Relaxed surfaces of Zr6PtSn (Pm-3)

Miller indices refer to the conventional cell with roughly a = 5.5 Å. A slab's termination, or an adsorbate's site, needn't be the most stable one. Unless it was free, the lattice is the bulk crystal's, which may come from another functional.

A (111) slab (8 Pt, 8 Sn and 48 Zr atoms), relaxed in r2SCAN:
64
Lattice="7.8163 0 0 0 13.5382 0 0 0 27.764" pbc="T T F"
Sn 7.787 13.533 7.563
Zr 1.639 2.599 8.335
Zr 1.427 10.813 8.344
Zr 4.722 0.113 8.362
Zr 5.426 3.882 8.389
Zr 0.689 6.932 8.373
Zr 5.671 9.509 8.401
Pt 0.029 4.516 9.336
Pt 3.889 11.279 9.352
Zr 3.006 5.107 9.842
Zr 1.895 0.062 9.935
Zr 5.796 6.831 9.877
Zr 2.914 8.395 9.859
Zr 6.807 1.593 9.959
Zr 6.938 11.866 9.965
Sn 3.894 2.259 10.541
Sn 0.015 9.023 10.559
Zr 0.966 2.784 11.486
Zr 5.805 4.555 11.464
Zr 1.047 6.229 11.473
Zr 4.874 9.515 11.477
Zr 1.929 11.315 11.505
Zr 4.925 12.982 11.497
Pt 3.901 6.774 12.268
Pt 0.006 13.534 12.308
Zr 2.902 0.604 13.106
Zr 5.838 2.218 13.104
Zr 2.976 3.974 13.083
Zr 6.801 7.363 13.087
Zr 1.948 8.974 13.091
Zr 6.891 10.713 13.107
Sn 7.805 4.522 13.87
Sn 3.919 11.272 13.894
Zr 5.887 0.038 14.66
Zr 1.006 1.653 14.658
Zr 4.834 5.082 14.657
Zr 1.96 6.821 14.673
Zr 4.924 8.432 14.677
Zr 0.933 11.821 14.681
Pt 3.902 2.261 15.456
Pt 0.007 9.02 15.496
Zr 6.8 2.812 16.267
Zr 1.979 4.479 16.259
Zr 6.851 6.28 16.286
Zr 2.861 9.565 16.291
Zr 5.919 11.24 16.3
Zr 2.942 13.01 16.278
Sn 3.893 6.771 17.205
Sn 0.014 13.536 17.223
Zr 4.917 0.664 17.805
Zr 2.014 2.195 17.829
Zr 4.787 3.928 17.798
Zr 0.994 7.4 17.905
Zr 5.929 8.963 17.887
Zr 0.902 10.688 17.922
Pt 0.019 4.516 18.412
Pt 3.879 11.279 18.428
Zr 7.003 2.144 19.402
Zr 2.481 4.982 19.419
Zr 6.054 6.285 19.363
Zr 3.22 8.863 19.391
Zr 6.299 11.913 19.375
Zr 2.269 13.195 19.429
Sn 3.937 2.262 20.201

A (111) slab (4 Pt, 4 Sn and 24 Zr atoms), relaxed in r2SCAN with the first 12 atoms held:
32
Lattice="7.8163 0 0 3.9081 6.7691 0 0 0 26.9924" pbc="T T F"
Zr 2.899 0.583 11.463
Zr 5.862 2.219 11.463
Zr 2.963 3.967 11.463
Pt 0 0 12.286
Zr 8.761 2.802 13.11
Zr 5.862 4.55 13.11
Zr 8.825 6.186 13.11
Sn 3.908 2.256 13.882
Zr 6.871 1.711 14.654
Zr 10.715 5.095 14.654
Zr 5.862 6.732 14.654
Pt 7.816 4.513 15.477
Sn 0 0 7.549
Zr 6.351 2.732 8.326
Zr 10.091 4.134 8.326
Zr 7.007 6.672 8.326
Pt 3.908 2.256 9.337
Zr 8.69 1.674 9.921
Zr 4.921 5.175 9.921
Zr 9.838 6.689 9.921
Sn 7.816 4.513 10.523
Zr 4.872 0.51 16.281
Zr 1.914 2.295 16.281
Zr 4.938 3.964 16.281
Sn 0 0 17.174
Zr 6.918 2.839 17.863
Zr 9.715 4.571 17.863
Zr 6.816 6.128 17.863
Pt 3.908 2.256 18.447
Zr 5.675 0.445 19.37
Zr 1.456 1.632 19.37
Zr 4.593 4.692 19.37

A (210) slab (10 Pt, 10 Sn and 60 Zr atoms), relaxed in r2SCAN:
80
Lattice="11.0539 0 0 0 12.3586 0 0 0 27.3586" pbc="T T F"
Pt 0 12.091 8.02
Zr 0 5.301 8.367
Zr 5.527 5.338 8.396
Zr 2.585 0.481 8.602
Zr 8.469 0.481 8.602
Sn 2.753 3.71 8.588
Sn 8.301 3.71 8.588
Zr 2.754 6.753 8.849
Zr 8.3 6.753 8.849
Zr 4.147 9.737 8.842
Zr 6.907 9.737 8.842
Zr 1.356 9.725 8.908
Zr 9.697 9.725 8.908
Zr 0 2.503 9.432
Zr 5.527 2.538 9.406
Pt 0 7.399 10.046
Pt 5.527 7.447 10.037
Zr 5.527 0.041 10.493
Zr 0 0.094 10.684
Zr 2.782 1.852 11.132
Zr 8.272 1.852 11.132
Zr 1.348 4.909 11.188
Zr 4.175 4.921 11.188
Zr 6.878 4.921 11.188
Zr 9.706 4.909 11.188
Zr 2.781 8.019 11.192
Zr 8.273 8.019 11.192
Sn 2.768 11.128 11.2
Sn 8.286 11.128 11.2
Zr 0 9.897 11.945
Zr 5.527 9.905 11.876
Pt 0 2.473 12.442
Pt 5.527 2.478 12.375
Zr 0 7.458 13.058
Zr 5.527 7.462 13.053
Zr 4.187 0.013 13.627
Zr 6.867 0.013 13.627
Zr 2.75 3.048 13.605
Zr 8.304 3.048 13.605
Sn 2.763 6.179 13.679
Sn 8.29 6.179 13.679
Zr 1.34 12.346 13.732
Zr 9.714 12.346 13.732
Zr 2.777 9.311 13.753
Zr 8.277 9.311 13.753
Zr 0 4.896 14.306
Zr 5.527 4.901 14.301
Pt 5.527 9.885 14.917
Pt 0 9.88 14.984
Zr 5.527 2.462 15.414
Zr 0 2.454 15.482
Sn 2.759 1.23 16.159
Sn 8.295 1.23 16.159
Zr 2.746 4.339 16.166
Zr 8.308 4.339 16.166
Zr 1.351 7.438 16.171
Zr 4.179 7.45 16.17
Zr 6.875 7.45 16.17
Zr 9.702 7.438 16.171
Zr 2.745 10.507 16.227
Zr 8.309 10.507 16.227
Zr 5.527 12.264 16.675
Zr 0 12.318 16.866
Pt 0 4.912 17.322
Pt 5.527 4.96 17.312
Zr 5.527 9.856 17.926
Zr 0 9.821 17.953
Zr 1.38 2.621 18.517
Zr 4.17 2.634 18.451
Zr 6.883 2.634 18.451
Zr 9.674 2.621 18.517
Zr 2.773 5.606 18.51
Zr 8.281 5.606 18.51
Sn 2.774 8.648 18.771
Sn 8.28 8.648 18.771
Zr 2.942 11.877 18.757
Zr 8.112 11.877 18.757
Zr 0 7.021 18.963
Zr 5.527 7.058 18.991
Pt 5.527 0.268 19.339

A (211) slab (5 Pt, 5 Sn and 30 Zr atoms), relaxed in r2SCAN:
40
Lattice="7.8163 0 0 0 9.573 0 0 0 25.1907" pbc="T T F"
Zr 6.286 7.237 7.701
Zr 1.006 2.663 7.909
Sn 3.919 1.544 8.019
Zr 5.853 3.959 8.01
Zr 2.101 8.518 8.011
Pt 3.862 6.395 8.423
Zr 0.827 5.638 8.506
Zr 6.899 0.81 8.618
Zr 2.948 4.075 9.705
Zr 4.836 8.852 9.901
Zr 1.977 0.793 10.301
Sn 7.81 7.98 10.285
Pt 7.804 3.203 10.35
Zr 5.93 5.499 10.351
Zr 4.984 2.407 10.84
Zr 2.93 7.233 10.935
Zr 6.823 0.833 12.013
Zr 0.928 5.534 11.988
Zr 1.945 2.374 12.522
Pt 3.908 0 12.595
Sn 3.908 4.786 12.595
Zr 5.872 7.199 12.669
Zr 6.888 4.039 13.203
Zr 0.994 8.74 13.177
Zr 4.886 2.34 14.256
Zr 2.832 7.166 14.35
Zr 1.886 4.074 14.84
Pt 0.012 6.37 14.84
Sn 0.007 1.593 14.905
Zr 5.839 8.78 14.889
Zr 2.98 0.721 15.29
Zr 4.868 5.498 15.486
Zr 0.918 8.763 16.573
Zr 6.989 3.935 16.684
Pt 3.954 3.178 16.768
Zr 5.716 1.055 17.179
Zr 1.963 5.614 17.18
Sn 3.898 8.029 17.172
Zr 6.81 6.91 17.281
Zr 1.53 2.335 17.489

A (100) slab (3 Pt, 3 Sn and 18 Zr atoms), relaxed in r2SCAN with the first 8 atoms held:
24
Lattice="5.527 0 0 0 5.527 0 0 0 30.1538" pbc="T T F"
Zr 0 2.763 13.027
Pt 0 0 14.363
Zr 2.763 1.336 14.363
Zr 2.763 4.191 14.363
Zr 0 2.763 15.7
Zr 1.336 0 17.127
Zr 4.191 0 17.127
Sn 2.763 2.763 17.127
Zr 0 2.763 7.626
Pt 0 0 8.917
Zr 2.763 1.365 8.887
Zr 2.763 4.162 8.887
Zr 0 2.763 10.186
Zr 1.349 0 11.627
Zr 4.177 0 11.627
Sn 2.763 2.763 11.618
Zr 0 2.763 18.597
Pt 0 0 19.855
Zr 2.763 1.352 19.879
Zr 2.763 4.175 19.879
Zr 0 2.763 21.401
Zr 1.375 0 22.448
Zr 4.152 0 22.448
Sn 2.763 2.763 22.681

A (110) slab (6 Pt, 6 Sn and 36 Zr atoms), relaxed in r2SCAN:
48
Lattice="7.8163 0 0 0 11.0539 0 0 0 26.7244" pbc="T T F"
Zr 5.517 6.648 7.97
Zr 5.517 9.933 7.97
Zr 1.325 0.008 8.549
Zr 1.325 5.519 8.549
Zr 2.962 8.29 8.477
Zr 2.921 2.763 8.612
Sn 0.022 2.763 9.326
Sn 7.805 8.29 9.288
Pt 3.836 0.064 9.587
Pt 3.836 5.463 9.587
Zr 4.854 2.763 10.374
Zr 6.893 5.536 10.447
Zr 6.893 11.045 10.447
Zr 4.902 8.29 10.453
Zr 1.894 1.352 11.428
Zr 1.894 4.175 11.428
Zr 1.922 6.877 11.375
Zr 1.922 9.704 11.375
Zr 4.935 0.005 12.361
Zr 6.847 2.763 12.376
Zr 4.935 5.522 12.361
Zr 6.921 8.29 12.391
Sn 3.913 2.763 13.349
Pt 0 0 13.362
Pt 0 5.527 13.362
Sn 3.904 8.29 13.375
Zr 0.896 2.763 14.334
Zr 0.97 8.29 14.348
Zr 2.881 5.532 14.363
Zr 2.881 11.049 14.363
Zr 5.895 1.35 15.35
Zr 5.895 4.177 15.35
Zr 5.922 6.879 15.297
Zr 5.922 9.702 15.297
Zr 0.924 0.009 16.277
Zr 2.914 2.763 16.271
Zr 0.924 5.518 16.277
Zr 2.962 8.29 16.35
Pt 3.981 5.591 17.138
Pt 3.981 10.99 17.138
Sn 0.011 2.763 17.437
Sn 7.794 8.29 17.399
Zr 4.895 8.29 18.112
Zr 4.854 2.763 18.247
Zr 6.491 5.535 18.175
Zr 6.491 11.046 18.175
Zr 2.3 1.121 18.755
Zr 2.3 4.406 18.755

A (312) slab (7 Pt, 7 Sn and 42 Zr atoms), relaxed in r2SCAN:
56
Lattice="9.573 0 0 -3.191 11.9396 0 0 0 24.6742" pbc="T T F"
Zr 5.211 10.058 7.633
Zr 1.291 1.19 7.892
Sn -1.697 8.499 7.898
Zr 4.019 6.028 7.969
Zr 2.257 11.714 8.051
Zr 0.726 6.661 8.192
Pt 3.084 8.541 8.308
Zr -0.625 3.667 8.478
Zr 5.424 2.819 8.916
Zr 7.314 5.682 9.125
Sn 8.01 0.849 9.201
Zr 2.369 3.92 9.297
Zr 0.826 9.799 9.32
Pt 3.29 0.824 9.465
Zr -2.477 10.808 9.772
Zr 5.632 7.895 9.928
Zr 2.267 6.937 10.529
Zr 4.034 10.043 10.529
Zr 0.823 2.169 10.827
Sn 4.774 5.108 10.837
Zr -0.794 8.059 10.839
Pt 0.029 5.114 10.873
Zr 5.637 0.315 11.183
Zr 7.189 3.16 11.241
Zr 4.019 2.343 11.905
Zr -0.797 11.31 11.898
Zr 8.729 0.433 12.322
Sn 1.595 9.381 12.337
Pt 6.382 9.381 12.337
Zr 7.226 6.389 12.352
Zr 2.363 4.479 12.769
Zr 3.988 7.452 12.777
Zr -0.807 3.662 13.433
Zr 0.745 6.508 13.492
Sn 1.608 1.715 13.837
Pt 6.353 1.708 13.801
Zr 5.559 4.653 13.847
Zr 3.985 10.704 13.835
Zr -0.843 8.719 14.145
Zr 0.924 11.826 14.145
Zr -2.441 10.867 14.746
Zr 5.668 7.955 14.903
Pt 3.092 5.999 15.209
Zr 4.013 2.903 15.377
Zr 2.365 8.963 15.354
Zr 8.641 1.14 15.549
Sn 7.945 5.973 15.473
Zr 0.958 4.004 15.758
Zr 7.007 3.155 16.196
Pt 0.107 10.221 16.366
Zr 5.656 0.162 16.483
Zr 0.934 7.048 16.624
Zr 2.363 0.795 16.705
Zr 5.091 5.632 16.782
Sn 4.888 10.263 16.776
Zr -2.02 8.705 17.041

A (221) slab (12 Pt, 12 Sn and 72 Zr atoms), relaxed in r2SCAN:
96
Lattice="12.3586 0 0 -4.9435 14.8304 0 0 0 26.1144" pbc="T T F"
Zr 2.292 1.453 7.588
Zr 7.877 1.403 7.716
Pt 5.012 1.729 8.024
Zr -1.741 5.269 8.296
Zr -4.069 12.879 8.276
Zr 3.805 4.359 8.396
Sn 6.19 6.244 8.443
Sn 3.858 13.527 8.39
Zr 11.044 1.009 8.477
Zr 8.333 8.426 8.57
Zr 1.137 12.018 8.767
Zr -1.317 13.905 8.839
Zr 1.207 6.338 9.004
Zr 0.744 3.332 9.237
Zr 6.944 3.34 9.347
Zr 4.76 10.667 9.289
Zr -1.748 10.772 9.256
Pt 9.792 3.163 9.529
Pt 7.498 10.722 9.646
Zr 3.593 7.244 9.866
Zr 1.18 14.798 9.885
Sn -1.297 7.839 10.104
Sn 1.237 0.41 10.233
Zr 1.281 9.682 10.196
Zr 3.669 2.353 10.33
Zr 8.605 6.102 10.388
Zr 6.165 13.478 10.384
Zr 8.69 0.757 10.774
Zr 6.169 8.17 10.835
Zr -0.629 4.933 11.166
Pt 2.466 4.908 11.206
Zr 5.517 4.938 11.198
Zr -2.951 12.349 11.216
Pt 0.004 12.328 11.245
Zr 3.151 12.335 11.169
Zr 11.112 1.637 11.67
Zr 8.641 9.041 11.7
Zr 8.66 3.956 12.11
Zr 1.172 7.608 12.071
Sn 3.699 9.474 12.072
Zr 6.182 11.383 12.138
Zr 3.713 0.163 12.197
Sn 6.189 2.05 12.157
Zr 1.289 2.502 12.579
Zr -1.177 9.907 12.568
Zr 4.278 6.544 13.035
Pt 7.397 6.591 13.045
Zr 1.861 13.911 13.021
Zr -1.861 6.687 13.094
Pt 4.962 14.007 13.07
Zr -4.278 14.054 13.08
Zr 3.654 3.265 13.535
Zr 1.177 10.691 13.547
Zr 1.23 5.604 13.917
Zr 8.642 1.811 14.004
Sn 11.113 3.717 13.958
Zr 6.177 9.215 13.976
Sn -3.699 11.124 14.042
Zr -1.172 12.989 14.044
Zr 6.19 4.131 14.445
Zr 3.718 11.557 14.414
Zr 5.572 0.834 14.948
Zr 11.785 0.829 14.917
Pt 2.477 0.859 14.909
Zr 2.951 8.249 14.899
Pt -0.004 8.27 14.869
Zr 9.208 8.263 14.945
Zr 8.612 5.011 15.34
Zr 6.19 12.427 15.279
Zr 6.193 7.12 15.73
Zr 3.754 14.496 15.726
Zr 1.274 3.415 15.784
Sn 3.706 5.357 15.882
Zr -1.281 10.916 15.919
Sn 1.297 12.759 16.01
Zr -1.18 5.799 16.229
Zr -3.593 13.354 16.248
Pt 4.86 9.876 16.468
Pt 7.51 2.604 16.585
Zr 10.359 2.428 16.767
Zr 7.599 9.931 16.825
Zr 4.2 2.436 16.878
Zr 1.748 9.826 16.858
Zr -1.207 14.26 17.11
Zr 1.317 6.692 17.276
Zr -1.137 8.579 17.347
Zr 4.026 12.171 17.545
Zr 6.258 4.758 17.638
Zr 1.138 1.409 17.718
Sn 8.501 7.07 17.725
Sn 6.169 14.354 17.672
Zr 6.684 0.498 17.819
Zr 4.069 7.719 17.839
Pt -0.068 4.039 18.091
Zr 9.425 4.365 18.399
Zr 2.651 4.314 18.527

A (321) slab (7 Pt, 7 Sn and 42 Zr atoms), relaxed in r2SCAN:
56
Lattice="9.573 0 0 3.191 11.9396 0 0 0 24.5772" pbc="T T F"
Zr 4.044 1.96 7.57
Sn 1.471 3.391 7.816
Zr 8.35 10.855 7.8
Zr 1.45 0.22 7.957
Zr 2.537 6.232 8.121
Zr 8.568 5.265 8.153
Zr 7.154 8.351 8.185
Pt 6.353 3.467 8.322
Zr 5.603 6.192 9.02
Zr 3.871 9.008 9.011
Zr 10.324 8.059 9.206
Sn 11.209 11.091 9.156
Zr 8.805 2.103 9.347
Pt 6.351 10.993 9.508
Zr 5.575 1.056 9.719
Zr 3.987 4.119 9.77
Zr 2.347 1.89 10.414
Zr 10.342 4.878 10.419
Sn 7.989 6.83 10.786
Pt 3.146 6.867 10.793
Zr 8.849 9.818 10.806
Zr 7.281 3.805 10.876
Zr 5.553 8.753 11.14
Zr 3.959 11.747 11.135
Zr 7.241 0.62 11.927
Zr 11.916 9.575 11.92
Sn 4.786 2.558 12.289
Pt 9.573 2.558 12.289
Zr 5.535 5.593 12.302
Zr 7.228 11.463 12.275
Zr 2.332 4.497 12.65
Zr 10.421 7.481 12.657
Zr 8.805 5.31 13.443
Zr 7.211 8.304 13.438
Zr 2.292 1.312 13.702
Zr 3.915 7.239 13.771
Sn 4.775 10.227 13.791
Pt 9.618 10.19 13.784
Zr 8.804 0.239 14.159
Zr 7.226 3.227 14.164
Zr 5.586 0.998 14.807
Zr 3.998 4.061 14.858
Pt 6.413 6.064 15.069
Zr 10.341 3.014 15.23
Sn 11.128 5.966 15.421
Zr 2.44 8.998 15.371
Zr 8.893 8.049 15.567
Zr 7.161 10.864 15.557
Pt 3.22 1.65 16.255
Zr 5.61 8.706 16.393
Zr 4.196 11.791 16.424
Zr 10.227 10.824 16.456
Zr 8.123 4.896 16.62
Sn 8.102 1.726 16.762
Zr 4.414 6.202 16.777
Zr 5.529 3.157 17.007

A (201) slab (10 Pt, 10 Sn and 60 Zr atoms), relaxed in r2SCAN:
80
Lattice="5.527 0 0 0 24.7173 0 0 0 27.3586" pbc="T T F"
Sn 2.763 1.273 7.578
Zr 2.763 8.728 8.223
Zr 2.763 21.086 8.198
Zr 0 0.525 8.509
Zr 0 7.206 8.705
Zr 0 12.99 8.715
Zr 0 19.52 8.679
Zr 1.355 3.595 8.935
Zr 4.172 3.595 8.935
Pt 0 9.981 8.96
Zr 1.309 15.93 8.967
Zr 4.218 15.93 8.967
Pt 0 22.288 9.008
Zr 2.763 11.056 9.365
Zr 2.763 23.434 9.373
Sn 2.763 18.563 9.841
Sn 2.763 6.203 9.867
Zr 2.763 13.578 10.561
Zr 2.763 1.203 10.652
Pt 0 2.418 11.217
Zr 0 5.59 11.181
Zr 1.351 8.611 11.226
Zr 4.176 8.611 11.226
Zr 0 11.83 11.175
Zr 0 17.968 11.172
Zr 1.347 20.966 11.225
Zr 4.18 20.966 11.225
Zr 0 24.183 11.161
Pt 0 14.817 11.259
Zr 2.763 3.669 11.814
Zr 2.763 16.052 11.799
Sn 2.763 11.117 12.448
Sn 2.763 23.457 12.468
Zr 2.763 18.6 13.04
Zr 2.763 6.224 13.055
Zr 0 4.33 13.626
Zr 0 16.708 13.619
Zr 1.341 1.227 13.697
Zr 4.186 1.227 13.697
Pt 0 7.415 13.679
Zr 0 10.501 13.733
Zr 1.341 13.603 13.661
Zr 4.186 13.603 13.661
Pt 0 19.774 13.679
Zr 0 22.84 13.74
Zr 2.763 8.606 14.304
Zr 2.763 20.947 14.319
Sn 2.763 3.713 14.911
Sn 2.763 16.09 14.89
Zr 2.763 11.162 15.545
Zr 2.763 23.496 15.56
Pt 0 0.013 16.099
Zr 1.351 6.219 16.133
Zr 4.176 6.219 16.133
Pt 0 12.412 16.142
Zr 1.347 18.582 16.134
Zr 4.18 18.582 16.134
Zr 0 3.001 16.183
Zr 0 9.24 16.178
Zr 0 15.364 16.197
Zr 0 21.579 16.187
Zr 2.763 13.627 16.707
Zr 2.763 1.253 16.797
Sn 2.763 8.627 17.492
Sn 2.763 20.985 17.518
Zr 2.763 3.774 17.993
Zr 2.763 16.114 17.985
Pt 0 4.849 18.399
Zr 1.355 11.236 18.424
Zr 4.172 11.236 18.424
Pt 0 17.26 18.35
Zr 1.309 23.617 18.392
Zr 4.218 23.617 18.392
Zr 0 1.84 18.644
Zr 0 7.625 18.654
Zr 0 20.028 18.679
Zr 0 14.305 18.85
Zr 2.763 6.102 19.136
Zr 2.763 18.461 19.161
Sn 2.763 13.557 19.781
